Relaxed structures from a DFT study of the etch step (*N)3Si(NH2) + HF(g) + HF(g) → (*N)2SiF(NH2) + *NH + HF(g) (HF breaking the Si-N back bond, with a second HF as the proton's relay) on amorphous Si3N4 with 4.3 NH2 and 4.3 NH per nm²

They can include metastable forms and reference structures, such as a clean host or a free molecule. Learned potentials proposed many of the starting structures, and made any amorphous part.

A slab (F2H30N46Si31), relaxed in r2SCAN+rVV10 with the first 39 atoms held:
109
Lattice="10.7284 0 0 0.5929 10.8538 0 0 0 27.5" pbc="T T F"
H 2.188 4.547 6
H 5.754 2.33 6.18
H 10.494 4.261 6.169
H 3.997 7.335 6.398
H 6.981 8.052 6.417
H 3.483 2.948 6.589
H 6.258 10.457 6.727
H 5.228 4.859 6.786
Si 1.007 4.577 6.898
H 1.956 8.568 7.009
H 10.335 1.802 7.178
N 3.734 6.919 7.282
Si 5.192 1.868 7.478
N 3.711 2.662 7.536
N 8.811 6.255 7.483
H 2.967 10.382 7.474
N 5.474 0.144 7.553
H 8.732 0.884 7.605
H 11.187 8.916 7.608
N 0.959 6.191 7.706
Si 7.428 7.49 7.714
N 8.138 0.096 7.828
Si 4.791 5.75 7.882
Si 2.231 7.385 7.867
N 10.335 8.554 8.019
N 1.193 3.546 8.275
Si 10.277 6.88 8.401
N 3.258 10.443 8.433
Si 10.619 2.415 8.501
N 6.178 6.616 8.522
Si 6.697 0.455 8.707
N 6.376 2.136 8.839
Si 2.889 3.427 8.774
Si 9.291 9.658 8.783
Si 8.696 4.95 8.914
N 7.897 8.588 8.904
N 9.094 3.269 8.985
N 3.942 4.813 9.137
N 2.371 7.853 9.543
N 0.532 1.12 9.541
Si 2.251 0.788 9.615
Si 3.491 9.261 9.634
Si 7.505 3.026 9.835
N 9.8 5.965 9.78
N 7.274 4.737 9.891
N 3.032 2.273 10.018
N 4.985 8.63 10.008
Si 6.645 8.916 10.045
Si 6.429 6.2 10.215
N 7.106 10.531 10.346
N 9.646 10.506 10.32
Si 3.924 5.1 10.827
N 3.431 10.566 10.809
Si 10.533 0.249 10.886
Si 1.966 7.069 11.107
N 7.047 7.584 11.096
N 5.017 6.285 11.245
N 2.303 5.342 11.294
N 7.821 2.448 11.444
Si 10.036 5.744 11.434
Si 8.425 10.335 11.52
Si 3.675 2.443 11.607
N 4.627 3.796 11.599
Si 4.711 7.945 11.623
N 0.966 9.669 11.616
N 10.541 4.112 11.786
N 11.108 7.047 11.76
N 3.041 7.987 12.145
N 4.754 1.276 12.235
N 10.521 1.368 12.23
Si 9.461 2.764 12.255
Si 4.387 10.709 12.271
H 5.162 3.986 12.446
Si 1.438 4.269 12.402
Si 10.632 8.57 12.434
N 8.953 8.858 12.387
Si 6.476 1.785 12.548
N 8.723 6.008 12.496
Si 7.916 7.499 12.552
N 5.275 9.282 12.588
N 2.27 2.712 12.69
Si 2.146 9.349 12.847
N 7.402 0.397 12.905
H 8.578 5.321 13.225
Si 1.237 1.337 13.27
N 2.942 10.817 13.314
H 5.666 9.12 13.508
N 6.28 2.979 13.746
H 7.859 10.702 13.741
H 3.009 2.812 13.935
N 9.126 3.196 13.904
N 0.864 8.793 13.873
N 1.306 4.876 14.02
N 7.034 7.582 14.035
H 7.121 3.429 14.083
H 1.027 5.847 14.088
H 9.884 3.752 14.292
H 6.529 6.764 14.347
H 5.551 2.89 14.437
H 8.913 2.428 14.529
H 2.096 4.714 14.633
H 0.944 8.181 14.67
F 3.553 2.797 14.839
H 7.492 8.024 14.819
N 0.788 1.524 14.902
H 4.238 1.314 15.123
H 0.411 2.393 15.243
F 4.764 0.548 15.3
H 1.472 1.163 15.551

A slab (F2H30N46Si31), relaxed in r2SCAN+rVV10 with the first 39 atoms held:
109
Lattice="10.7284 0 0 0.5929 10.8538 0 0 0 27.5" pbc="T T F"
H 2.188 4.547 6
H 5.754 2.33 6.18
H 10.494 4.261 6.169
H 3.997 7.335 6.398
H 6.981 8.052 6.417
H 3.483 2.948 6.589
H 6.258 10.457 6.727
H 5.228 4.859 6.786
Si 1.007 4.577 6.898
H 1.956 8.568 7.009
H 10.335 1.802 7.178
N 3.734 6.919 7.282
Si 5.192 1.868 7.478
N 3.711 2.662 7.536
N 8.811 6.255 7.483
H 2.967 10.382 7.474
N 5.474 0.144 7.553
H 8.732 0.884 7.605
H 11.187 8.916 7.608
N 0.959 6.191 7.706
Si 7.428 7.49 7.714
N 8.138 0.096 7.828
Si 4.791 5.75 7.882
Si 2.231 7.385 7.867
N 10.335 8.554 8.019
N 1.193 3.546 8.275
Si 10.277 6.88 8.401
N 3.258 10.443 8.433
Si 10.619 2.415 8.501
N 6.178 6.616 8.522
Si 6.697 0.455 8.707
N 6.376 2.136 8.839
Si 2.889 3.427 8.774
Si 9.291 9.658 8.783
Si 8.696 4.95 8.914
N 7.897 8.588 8.904
N 9.094 3.269 8.985
N 3.942 4.813 9.137
N 2.371 7.853 9.543
Si 2.256 0.789 9.625
N 0.532 1.156 9.605
Si 3.486 9.258 9.63
Si 7.496 3.033 9.841
N 9.805 5.951 9.783
N 7.272 4.743 9.883
N 3.084 2.251 9.981
N 4.978 8.62 9.994
Si 6.633 8.918 10.033
Si 6.431 6.203 10.219
N 7.098 10.531 10.335
N 9.643 10.511 10.323
Si 3.931 5.092 10.823
N 3.416 10.549 10.813
Si 10.507 0.275 10.926
Si 1.968 7.062 11.091
N 7.032 7.601 11.108
N 2.308 5.344 11.279
N 5.021 6.278 11.25
Si 10.037 5.747 11.448
N 7.783 2.49 11.472
Si 8.406 10.304 11.509
Si 3.654 2.443 11.601
N 4.639 3.783 11.591
Si 4.717 7.94 11.616
N 11.108 7.065 11.712
N 0.951 9.71 11.674
N 10.53 4.114 11.844
N 3.04 7.981 12.131
N 4.727 1.265 12.226
Si 9.41 2.814 12.306
Si 4.371 10.7 12.271
N 10.43 1.339 12.36
Si 1.464 4.268 12.393
Si 10.646 8.553 12.427
N 8.977 8.854 12.379
Si 6.431 1.765 12.531
N 2.215 2.691 12.536
H 5.095 3.991 12.476
N 8.709 6.011 12.491
Si 7.927 7.509 12.555
N 5.244 9.272 12.595
Si 2.162 9.343 12.846
N 7.279 0.327 12.856
Si 1.309 1.421 13.269
H 8.644 5.365 13.271
N 2.934 10.822 13.328
H 5.82 9.14 13.419
H 9.678 0.593 13.686
H 7.555 0.015 13.773
N 6.194 2.859 13.824
N 9.004 3.24 13.941
N 1.495 5.068 13.924
N 0.916 8.665 13.895
N 7.073 7.652 14.049
H 2.277 5.693 14.068
H 6.954 3.424 14.175
H 9.857 3.504 14.427
H 6.527 6.868 14.378
H 1.099 7.776 14.352
H 8.622 2.473 14.486
H 5.477 2.661 14.504
F 9.382 0.268 14.559
H 1.363 4.484 14.74
H 7.608 8.037 14.815
N 0.908 1.955 14.856
H 0.894 9.553 15.335
H 0.311 1.316 15.375
H 1.752 2.071 15.407
F 1.089 9.917 16.207

A slab (FH29N46Si31), relaxed in r2SCAN+rVV10 with the first 39 atoms held:
107
Lattice="10.7284 0 0 0.5929 10.8538 0 0 0 27.5" pbc="T T F"
H 2.188 4.547 6
H 5.754 2.33 6.18
H 10.494 4.261 6.169
H 3.997 7.335 6.398
H 6.981 8.052 6.417
H 3.483 2.948 6.589
H 6.258 10.457 6.727
H 5.228 4.859 6.786
Si 1.007 4.577 6.898
H 1.956 8.568 7.009
H 10.335 1.802 7.178
N 3.734 6.919 7.282
Si 5.192 1.868 7.478
N 3.711 2.662 7.536
N 8.811 6.255 7.483
H 2.967 10.382 7.474
N 5.474 0.144 7.553
H 8.732 0.884 7.605
H 11.187 8.916 7.608
N 0.959 6.191 7.706
Si 7.428 7.49 7.714
N 8.138 0.096 7.828
Si 4.791 5.75 7.882
Si 2.231 7.385 7.867
N 10.335 8.554 8.019
N 1.193 3.546 8.275
Si 10.277 6.88 8.401
N 3.258 10.443 8.433
Si 10.619 2.415 8.501
N 6.178 6.616 8.522
Si 6.697 0.455 8.707
N 6.376 2.136 8.839
Si 2.889 3.427 8.774
Si 9.291 9.658 8.783
Si 8.696 4.95 8.914
N 7.897 8.588 8.904
N 9.094 3.269 8.985
N 3.942 4.813 9.137
N 2.371 7.853 9.543
Si 2.255 0.786 9.637
N 0.538 1.145 9.57
Si 3.499 9.255 9.627
Si 7.466 3.05 9.831
N 9.811 5.965 9.785
N 7.274 4.753 9.87
N 3.052 2.268 10.008
N 4.999 8.625 9.992
Si 6.662 8.912 10.054
Si 6.442 6.207 10.209
N 9.666 10.433 10.303
N 7.121 10.532 10.347
Si 3.937 5.09 10.83
N 3.441 10.55 10.83
Si 10.495 0.292 10.88
Si 1.996 7.068 11.133
N 7.103 7.565 11.079
N 5.031 6.285 11.246
N 2.324 5.328 11.35
Si 10.077 5.778 11.441
N 7.697 2.565 11.47
Si 8.446 10.329 11.516
Si 3.702 2.443 11.594
N 4.691 3.782 11.557
Si 4.714 7.937 11.6
N 0.991 9.806 11.728
N 10.535 4.129 11.809
N 0.405 7.107 11.752
N 10.181 1.403 12.131
N 4.795 1.26 12.175
Si 9.335 2.874 12.247
N 3.063 8.026 12.153
Si 4.507 10.662 12.214
Si 1.443 4.178 12.426
N 8.991 8.876 12.43
Si 6.462 1.801 12.545
H 5.13 3.993 12.45
N 8.781 6.034 12.527
Si 7.951 7.509 12.548
Si 10.686 8.619 12.471
N 5.409 9.239 12.509
N 2.335 2.678 12.667
N 7.404 0.414 12.879
Si 2.213 9.435 12.89
H 10.2 0.949 13.034
H 8.629 5.336 13.246
H 5.749 9.058 13.449
N 3.236 10.732 13.45
H 7.921 10.727 13.728
Si 2.241 1.489 13.937
N 6.152 2.834 13.872
N 9.039 3.251 13.919
N 0.942 8.817 13.916
N 1.293 4.785 14.049
N 7.043 7.576 14.036
H 0.706 5.608 14.135
H 6.474 6.761 14.236
H 6.871 3.394 14.299
H 9.91 3.531 14.365
H 8.646 2.494 14.466
H 5.358 2.61 14.463
H 2.17 4.984 14.514
F 0.776 1.474 14.585
H 1.085 8.096 14.609
H 7.617 7.769 14.847
N 3.353 1.933 15.18
H 3.147 2.81 15.64
H 3.504 1.225 15.887

A slab (FH29N46Si31), relaxed in r2SCAN+rVV10 with the first 39 atoms held:
107
Lattice="10.7284 0 0 0.5929 10.8538 0 0 0 27.5" pbc="T T F"
H 2.188 4.547 6
H 5.754 2.33 6.18
H 10.494 4.261 6.169
H 3.997 7.335 6.398
H 6.981 8.052 6.417
H 3.483 2.948 6.589
H 6.258 10.457 6.727
H 5.228 4.859 6.786
Si 1.007 4.577 6.898
H 1.956 8.568 7.009
H 10.335 1.802 7.178
N 3.734 6.919 7.282
Si 5.192 1.868 7.478
N 3.711 2.662 7.536
N 8.811 6.255 7.483
H 2.967 10.382 7.474
N 5.474 0.144 7.553
H 8.732 0.884 7.605
H 11.187 8.916 7.608
N 0.959 6.191 7.706
Si 7.428 7.49 7.714
N 8.138 0.096 7.828
Si 4.791 5.75 7.882
Si 2.231 7.385 7.867
N 10.335 8.554 8.019
N 1.193 3.546 8.275
Si 10.277 6.88 8.401
N 3.258 10.443 8.433
Si 10.619 2.415 8.501
N 6.178 6.616 8.522
Si 6.697 0.455 8.707
N 6.376 2.136 8.839
Si 2.889 3.427 8.774
Si 9.291 9.658 8.783
Si 8.696 4.95 8.914
N 7.897 8.588 8.904
N 9.094 3.269 8.985
N 3.942 4.813 9.137
N 2.371 7.853 9.543
Si 2.254 0.785 9.637
N 0.536 1.145 9.573
Si 3.497 9.256 9.629
Si 7.467 3.049 9.828
N 9.814 5.963 9.788
N 7.272 4.752 9.867
N 3.056 2.264 10.001
N 4.997 8.626 9.994
Si 6.661 8.912 10.052
Si 6.442 6.206 10.209
N 9.666 10.43 10.304
N 7.12 10.531 10.345
Si 3.934 5.093 10.831
N 3.436 10.55 10.833
Si 10.495 0.288 10.883
Si 1.992 7.075 11.131
N 7.102 7.566 11.077
N 5.03 6.285 11.244
N 2.317 5.337 11.336
Si 10.08 5.771 11.446
N 7.7 2.562 11.464
Si 8.444 10.326 11.516
Si 3.694 2.438 11.589
N 4.675 3.783 11.566
Si 4.713 7.937 11.602
N 0.989 9.8 11.728
N 10.548 4.123 11.814
N 0.406 7.102 11.765
N 10.178 1.396 12.137
N 4.793 1.259 12.17
Si 9.341 2.874 12.237
N 3.06 8.03 12.151
Si 4.505 10.661 12.215
Si 1.474 4.192 12.424
N 8.987 8.873 12.431
Si 6.461 1.8 12.538
H 5.101 3.995 12.466
N 8.771 6.024 12.515
Si 7.948 7.504 12.546
Si 10.682 8.617 12.477
N 5.407 9.239 12.511
N 2.309 2.654 12.641
N 7.402 0.413 12.877
Si 2.211 9.434 12.892
H 10.181 0.937 13.038
H 8.634 5.34 13.25
H 5.743 9.056 13.453
N 3.234 10.729 13.458
H 7.903 10.722 13.722
Si 2.252 1.491 13.925
N 6.155 2.83 13.866
N 9.017 3.25 13.908
N 0.936 8.828 13.921
N 1.553 4.897 14.009
N 7.041 7.567 14.032
H 1.198 5.841 14.089
H 6.464 6.759 14.233
H 6.865 3.408 14.283
H 9.863 3.563 14.368
H 8.631 2.489 14.455
H 5.365 2.599 14.459
F 0.792 1.512 14.6
H 1.067 8.14 14.648
H 1.246 4.348 14.8
H 7.606 7.769 14.847
N 3.365 2.002 15.133
H 3.307 2.981 15.384
H 3.448 1.434 15.965

A slab (FH29N46Si31), relaxed in r2SCAN+rVV10 with the first 39 atoms held:
107
Lattice="10.7284 0 0 0.5929 10.8538 0 0 0 27.5" pbc="T T F"
H 2.188 4.547 6
H 5.754 2.33 6.18
H 10.494 4.261 6.169
H 3.997 7.335 6.398
H 6.981 8.052 6.417
H 3.483 2.948 6.589
H 6.258 10.457 6.727
H 5.228 4.859 6.786
Si 1.007 4.577 6.898
H 1.956 8.568 7.009
H 10.335 1.802 7.178
N 3.734 6.919 7.282
Si 5.192 1.868 7.478
N 3.711 2.662 7.536
N 8.811 6.255 7.483
H 2.967 10.382 7.474
N 5.474 0.144 7.553
H 8.732 0.884 7.605
H 11.187 8.916 7.608
N 0.959 6.191 7.706
Si 7.428 7.49 7.714
N 8.138 0.096 7.828
Si 4.791 5.75 7.882
Si 2.231 7.385 7.867
N 10.335 8.554 8.019
N 1.193 3.546 8.275
Si 10.277 6.88 8.401
N 3.258 10.443 8.433
Si 10.619 2.415 8.501
N 6.178 6.616 8.522
Si 6.697 0.455 8.707
N 6.376 2.136 8.839
Si 2.889 3.427 8.774
Si 9.291 9.658 8.783
Si 8.696 4.95 8.914
N 7.897 8.588 8.904
N 9.094 3.269 8.985
N 3.942 4.813 9.137
N 2.371 7.853 9.543
Si 2.256 0.786 9.637
N 0.538 1.145 9.569
Si 3.499 9.255 9.628
Si 7.466 3.05 9.831
N 9.811 5.965 9.785
N 7.274 4.752 9.869
N 3.052 2.268 10.008
N 4.999 8.625 9.994
Si 6.663 8.912 10.054
Si 6.442 6.207 10.209
N 9.666 10.432 10.303
N 7.121 10.532 10.347
Si 3.937 5.09 10.83
N 3.441 10.55 10.83
Si 10.495 0.292 10.88
Si 1.996 7.069 11.133
N 7.104 7.566 11.08
N 5.031 6.285 11.245
N 2.324 5.329 11.349
Si 10.076 5.778 11.441
N 7.697 2.566 11.47
Si 8.446 10.33 11.517
Si 3.702 2.443 11.593
N 4.691 3.782 11.556
Si 4.715 7.937 11.602
N 0.991 9.806 11.728
N 10.536 4.13 11.811
N 0.405 7.107 11.753
N 10.18 1.403 12.13
N 4.796 1.261 12.174
Si 9.335 2.874 12.248
N 3.063 8.026 12.154
Si 4.507 10.662 12.214
H 5.13 3.993 12.45
Si 1.444 4.179 12.426
N 8.99 8.877 12.43
Si 6.462 1.802 12.545
N 8.776 6.031 12.524
Si 7.952 7.51 12.549
Si 10.686 8.62 12.471
N 5.409 9.24 12.51
N 2.335 2.678 12.666
N 7.404 0.415 12.879
Si 2.213 9.435 12.89
H 10.209 0.952 13.034
H 8.636 5.339 13.251
H 5.738 9.057 13.454
N 3.237 10.732 13.45
H 7.921 10.729 13.728
Si 2.241 1.489 13.937
N 6.152 2.834 13.872
N 9.04 3.248 13.921
N 0.941 8.818 13.917
N 1.296 4.786 14.049
N 7.052 7.577 14.041
H 0.701 5.602 14.135
H 6.873 3.391 14.301
H 6.521 6.747 14.274
H 9.911 3.524 14.367
H 8.646 2.489 14.464
H 5.36 2.607 14.465
H 2.174 4.998 14.508
F 0.775 1.47 14.583
H 1.084 8.098 14.611
H 7.617 7.831 14.841
N 3.351 1.939 15.178
H 3.153 2.83 15.617
H 3.488 1.245 15.902

A slab (FH29N46Si31), relaxed in r2SCAN+rVV10 with the first 39 atoms held:
107
Lattice="10.7284 0 0 0.5929 10.8538 0 0 0 27.5" pbc="T T F"
H 2.188 4.547 6
H 5.754 2.33 6.18
H 10.494 4.261 6.169
H 3.997 7.335 6.398
H 6.981 8.052 6.417
H 3.483 2.948 6.589
H 6.258 10.457 6.727
H 5.228 4.859 6.786
Si 1.007 4.577 6.898
H 1.956 8.568 7.009
H 10.335 1.802 7.178
N 3.734 6.919 7.282
Si 5.192 1.868 7.478
N 3.711 2.662 7.536
N 8.811 6.255 7.483
H 2.967 10.382 7.474
N 5.474 0.144 7.553
H 8.732 0.884 7.605
H 11.187 8.916 7.608
N 0.959 6.191 7.706
Si 7.428 7.49 7.714
N 8.138 0.096 7.828
Si 4.791 5.75 7.882
Si 2.231 7.385 7.867
N 10.335 8.554 8.019
N 1.193 3.546 8.275
Si 10.277 6.88 8.401
N 3.258 10.443 8.433
Si 10.619 2.415 8.501
N 6.178 6.616 8.522
Si 6.697 0.455 8.707
N 6.376 2.136 8.839
Si 2.889 3.427 8.774
Si 9.291 9.658 8.783
Si 8.696 4.95 8.914
N 7.897 8.588 8.904
N 9.094 3.269 8.985
N 3.942 4.813 9.137
N 2.371 7.853 9.543
Si 2.255 0.786 9.637
N 0.538 1.145 9.57
Si 3.499 9.255 9.627
Si 7.466 3.05 9.831
N 9.811 5.965 9.785
N 7.274 4.753 9.87
N 3.052 2.268 10.008
N 4.999 8.625 9.993
Si 6.662 8.912 10.054
Si 6.442 6.207 10.209
N 9.666 10.433 10.303
N 7.121 10.532 10.347
Si 3.937 5.09 10.83
N 3.441 10.55 10.83
Si 10.495 0.292 10.88
Si 1.996 7.068 11.133
N 7.103 7.566 11.079
N 5.031 6.285 11.246
N 2.324 5.328 11.35
Si 10.077 5.778 11.441
N 7.697 2.565 11.47
Si 8.446 10.329 11.516
Si 3.702 2.443 11.594
N 4.691 3.782 11.557
Si 4.714 7.937 11.601
N 0.991 9.807 11.728
N 10.535 4.129 11.809
N 0.405 7.107 11.752
N 10.181 1.403 12.131
N 4.795 1.26 12.174
Si 9.335 2.874 12.247
N 3.063 8.026 12.153
Si 4.507 10.662 12.214
Si 1.443 4.179 12.426
N 8.991 8.876 12.429
Si 6.462 1.801 12.545
H 5.13 3.993 12.45
N 8.781 6.034 12.527
Si 7.951 7.51 12.548
Si 10.686 8.619 12.471
N 5.409 9.239 12.509
N 2.335 2.678 12.667
N 7.404 0.414 12.879
Si 2.213 9.435 12.89
H 10.2 0.949 13.034
H 8.629 5.336 13.246
H 5.748 9.059 13.45
N 3.236 10.732 13.45
H 7.92 10.727 13.727
Si 2.241 1.489 13.937
N 6.152 2.834 13.872
N 9.039 3.251 13.919
N 0.942 8.817 13.916
N 1.291 4.785 14.049
N 7.044 7.577 14.036
H 0.702 5.606 14.134
H 6.477 6.762 14.239
H 6.871 3.394 14.299
H 9.91 3.531 14.365
H 8.646 2.494 14.466
H 5.358 2.61 14.463
H 2.168 4.985 14.515
F 0.775 1.474 14.585
H 1.085 8.096 14.609
H 7.618 7.772 14.847
N 3.352 1.933 15.18
H 3.147 2.812 15.638
H 3.502 1.227 15.888

A slab (FH29N46Si31), relaxed in r2SCAN+rVV10 with the first 39 atoms held:
107
Lattice="10.7284 0 0 0.5929 10.8538 0 0 0 27.5" pbc="T T F"
H 2.188 4.547 6
H 5.754 2.33 6.18
H 10.494 4.261 6.169
H 3.997 7.335 6.398
H 6.981 8.052 6.417
H 3.483 2.948 6.589
H 6.258 10.457 6.727
H 5.228 4.859 6.786
Si 1.007 4.577 6.898
H 1.956 8.568 7.009
H 10.335 1.802 7.178
N 3.734 6.919 7.282
Si 5.192 1.868 7.478
N 3.711 2.662 7.536
N 8.811 6.255 7.483
H 2.967 10.382 7.474
N 5.474 0.144 7.553
H 8.732 0.884 7.605
H 11.187 8.916 7.608
N 0.959 6.191 7.706
Si 7.428 7.49 7.714
N 8.138 0.096 7.828
Si 4.791 5.75 7.882
Si 2.231 7.385 7.867
N 10.335 8.554 8.019
N 1.193 3.546 8.275
Si 10.277 6.88 8.401
N 3.258 10.443 8.433
Si 10.619 2.415 8.501
N 6.178 6.616 8.522
Si 6.697 0.455 8.707
N 6.376 2.136 8.839
Si 2.889 3.427 8.774
Si 9.291 9.658 8.783
Si 8.696 4.95 8.914
N 7.897 8.588 8.904
N 9.094 3.269 8.985
N 3.942 4.813 9.137
N 2.371 7.853 9.543
Si 2.256 0.786 9.637
N 0.538 1.145 9.569
Si 3.499 9.255 9.627
Si 7.466 3.05 9.831
N 9.811 5.965 9.785
N 7.274 4.752 9.869
N 3.052 2.268 10.008
N 4.999 8.625 9.994
Si 6.663 8.912 10.054
Si 6.443 6.207 10.209
N 9.667 10.432 10.303
N 7.121 10.532 10.347
Si 3.937 5.09 10.83
N 3.441 10.55 10.83
Si 10.495 0.292 10.88
Si 1.996 7.069 11.133
N 7.105 7.565 11.079
N 5.031 6.285 11.246
N 2.324 5.329 11.349
Si 10.076 5.777 11.441
N 7.697 2.566 11.47
Si 8.446 10.33 11.517
Si 3.702 2.443 11.594
N 4.691 3.782 11.557
Si 4.715 7.937 11.602
N 0.991 9.806 11.728
N 10.536 4.13 11.811
N 0.404 7.107 11.753
N 10.181 1.403 12.13
N 4.796 1.261 12.174
Si 9.335 2.874 12.248
N 3.063 8.026 12.154
Si 4.507 10.662 12.213
H 5.13 3.993 12.45
Si 1.444 4.178 12.427
N 8.99 8.877 12.431
Si 6.462 1.802 12.545
N 8.776 6.031 12.523
Si 7.952 7.509 12.549
Si 10.686 8.619 12.471
N 5.409 9.239 12.51
N 2.335 2.678 12.667
N 7.404 0.415 12.879
Si 2.213 9.435 12.89
H 10.207 0.951 13.034
H 8.639 5.341 13.253
H 5.737 9.057 13.455
N 3.237 10.732 13.45
H 7.919 10.728 13.727
Si 2.241 1.488 13.937
N 6.152 2.835 13.871
N 9.041 3.247 13.921
N 0.941 8.818 13.917
N 1.298 4.787 14.05
N 7.051 7.576 14.04
H 0.711 5.609 14.134
H 6.874 3.391 14.3
H 6.517 6.747 14.272
H 9.914 3.521 14.366
H 8.649 2.487 14.465
H 5.361 2.608 14.465
H 2.178 4.989 14.51
F 0.775 1.472 14.584
H 1.083 8.099 14.612
H 7.615 7.828 14.842
N 3.35 1.936 15.18
H 3.148 2.821 15.628
H 3.49 1.236 15.897

A slab (FH29N46Si31), relaxed in r2SCAN+rVV10 with the first 39 atoms held:
107
Lattice="10.7284 0 0 0.5929 10.8538 0 0 0 27.5" pbc="T T F"
H 2.188 4.547 6
H 5.754 2.33 6.18
H 10.494 4.26 6.169
H 3.997 7.335 6.398
H 6.981 8.052 6.418
H 3.483 2.948 6.589
H 6.258 10.457 6.727
H 5.228 4.858 6.786
Si 1.007 4.578 6.898
H 1.956 8.568 7.009
H 10.335 1.802 7.178
N 3.734 6.919 7.282
Si 5.192 1.868 7.478
N 3.711 2.662 7.536
N 8.811 6.255 7.483
H 2.967 10.382 7.474
N 5.474 0.144 7.553
H 8.732 0.884 7.606
H 11.187 8.916 7.608
N 0.959 6.191 7.706
Si 7.428 7.49 7.714
N 8.138 0.096 7.828
Si 4.791 5.75 7.882
Si 2.231 7.385 7.867
N 10.335 8.554 8.019
N 1.193 3.546 8.276
Si 10.277 6.88 8.401
N 3.258 10.443 8.433
Si 10.619 2.415 8.501
N 6.178 6.616 8.522
Si 6.696 0.455 8.708
N 6.376 2.136 8.84
Si 2.89 3.427 8.774
Si 9.291 9.658 8.783
Si 8.696 4.95 8.914
N 7.897 8.588 8.904
N 9.094 3.269 8.985
N 3.942 4.813 9.137
N 2.371 7.853 9.543
Si 2.256 0.786 9.637
N 0.538 1.145 9.57
Si 3.499 9.255 9.627
Si 7.466 3.05 9.831
N 9.811 5.965 9.785
N 7.273 4.752 9.869
N 3.052 2.268 10.008
N 4.999 8.625 9.994
Si 6.663 8.912 10.054
Si 6.443 6.207 10.209
N 9.667 10.432 10.303
N 7.121 10.531 10.347
Si 3.937 5.09 10.83
N 3.442 10.55 10.829
Si 10.495 0.292 10.88
Si 1.996 7.068 11.133
N 7.104 7.565 11.079
N 5.031 6.285 11.245
N 2.324 5.328 11.349
Si 10.076 5.777 11.44
N 7.697 2.566 11.47
Si 8.446 10.329 11.517
Si 3.702 2.443 11.593
N 4.691 3.782 11.556
Si 4.715 7.937 11.601
N 0.991 9.807 11.728
N 10.536 4.129 11.809
N 0.405 7.106 11.753
N 10.181 1.403 12.13
N 4.796 1.261 12.174
Si 9.335 2.875 12.248
N 3.063 8.026 12.153
Si 4.507 10.662 12.213
H 5.13 3.994 12.45
Si 1.444 4.178 12.426
N 8.991 8.877 12.43
Si 6.462 1.802 12.545
N 8.777 6.031 12.523
Si 7.953 7.509 12.549
Si 10.687 8.619 12.471
N 5.41 9.239 12.51
N 2.335 2.678 12.667
N 7.404 0.414 12.879
Si 2.214 9.435 12.89
H 10.205 0.951 13.035
H 8.638 5.338 13.25
N 3.237 10.731 13.449
H 5.74 9.058 13.453
H 7.923 10.73 13.729
Si 2.243 1.488 13.936
N 6.153 2.833 13.872
N 9.039 3.25 13.92
N 0.942 8.817 13.916
N 1.293 4.783 14.05
N 7.053 7.577 14.04
H 0.707 5.605 14.137
H 6.871 3.396 14.298
H 6.518 6.747 14.269
H 9.912 3.524 14.366
H 8.643 2.493 14.465
H 5.359 2.61 14.463
H 2.17 4.978 14.517
F 0.776 1.473 14.584
H 1.085 8.096 14.609
H 7.619 7.822 14.842
N 3.353 1.931 15.18
H 3.147 2.808 15.642
H 3.506 1.222 15.885

A slab (FH29N46Si31), relaxed in r2SCAN+rVV10 with the first 39 atoms held:
107
Lattice="10.7284 0 0 0.5929 10.8538 0 0 0 27.5" pbc="T T F"
H 2.188 4.547 6
H 5.754 2.33 6.18
H 10.494 4.261 6.169
H 3.997 7.335 6.398
H 6.981 8.052 6.417
H 3.483 2.948 6.589
H 6.258 10.457 6.727
H 5.228 4.859 6.786
Si 1.007 4.577 6.898
H 1.956 8.568 7.009
H 10.335 1.802 7.178
N 3.734 6.919 7.282
Si 5.192 1.868 7.478
N 3.711 2.662 7.536
N 8.811 6.255 7.483
H 2.967 10.382 7.474
N 5.474 0.144 7.553
H 8.732 0.884 7.605
H 11.187 8.916 7.608
N 0.959 6.191 7.706
Si 7.428 7.49 7.714
N 8.138 0.096 7.828
Si 4.791 5.75 7.882
Si 2.231 7.385 7.867
N 10.335 8.554 8.019
N 1.193 3.546 8.275
Si 10.277 6.88 8.401
N 3.258 10.443 8.433
Si 10.619 2.415 8.501
N 6.178 6.616 8.522
Si 6.697 0.455 8.707
N 6.376 2.136 8.839
Si 2.889 3.427 8.774
Si 9.291 9.658 8.783
Si 8.696 4.95 8.914
N 7.897 8.588 8.904
N 9.094 3.269 8.985
N 3.942 4.813 9.137
N 2.371 7.853 9.543
Si 2.254 0.786 9.637
N 0.536 1.145 9.572
Si 3.498 9.256 9.629
Si 7.467 3.049 9.828
N 9.814 5.964 9.788
N 7.272 4.751 9.867
N 3.056 2.264 10.001
N 4.997 8.626 9.995
Si 6.661 8.912 10.052
Si 6.442 6.206 10.209
N 9.666 10.43 10.304
N 7.12 10.531 10.345
Si 3.934 5.093 10.83
N 3.437 10.55 10.833
Si 10.495 0.289 10.882
Si 1.992 7.075 11.131
N 7.103 7.566 11.077
N 5.031 6.285 11.245
N 2.317 5.337 11.336
Si 10.079 5.771 11.446
N 7.7 2.562 11.464
Si 8.445 10.326 11.516
Si 3.695 2.439 11.589
N 4.675 3.784 11.567
Si 4.713 7.936 11.603
N 0.99 9.8 11.728
N 10.548 4.124 11.815
N 0.406 7.102 11.766
N 10.178 1.396 12.136
N 4.793 1.259 12.17
Si 9.341 2.873 12.237
N 3.061 8.029 12.152
Si 4.505 10.66 12.215
Si 1.474 4.191 12.424
N 8.988 8.873 12.431
Si 6.461 1.801 12.539
H 5.101 3.996 12.466
N 8.769 6.024 12.515
Si 7.949 7.505 12.546
Si 10.683 8.617 12.477
N 5.407 9.238 12.512
N 2.309 2.653 12.641
N 7.402 0.413 12.877
Si 2.212 9.434 12.892
H 10.187 0.939 13.038
H 8.634 5.341 13.25
H 5.744 9.059 13.454
N 3.235 10.729 13.458
H 7.903 10.723 13.722
Si 2.252 1.49 13.925
N 6.155 2.831 13.865
N 9.017 3.247 13.909
N 0.937 8.826 13.921
N 1.555 4.894 14.009
N 7.043 7.57 14.033
H 1.199 5.837 14.095
H 6.459 6.766 14.231
H 6.867 3.408 14.282
H 9.863 3.559 14.37
H 8.633 2.483 14.453
H 5.364 2.603 14.458
F 0.791 1.509 14.599
H 1.071 8.135 14.645
H 1.255 4.342 14.801
H 7.612 7.762 14.847
N 3.363 2.005 15.134
H 3.307 2.985 15.379
H 3.446 1.441 15.968
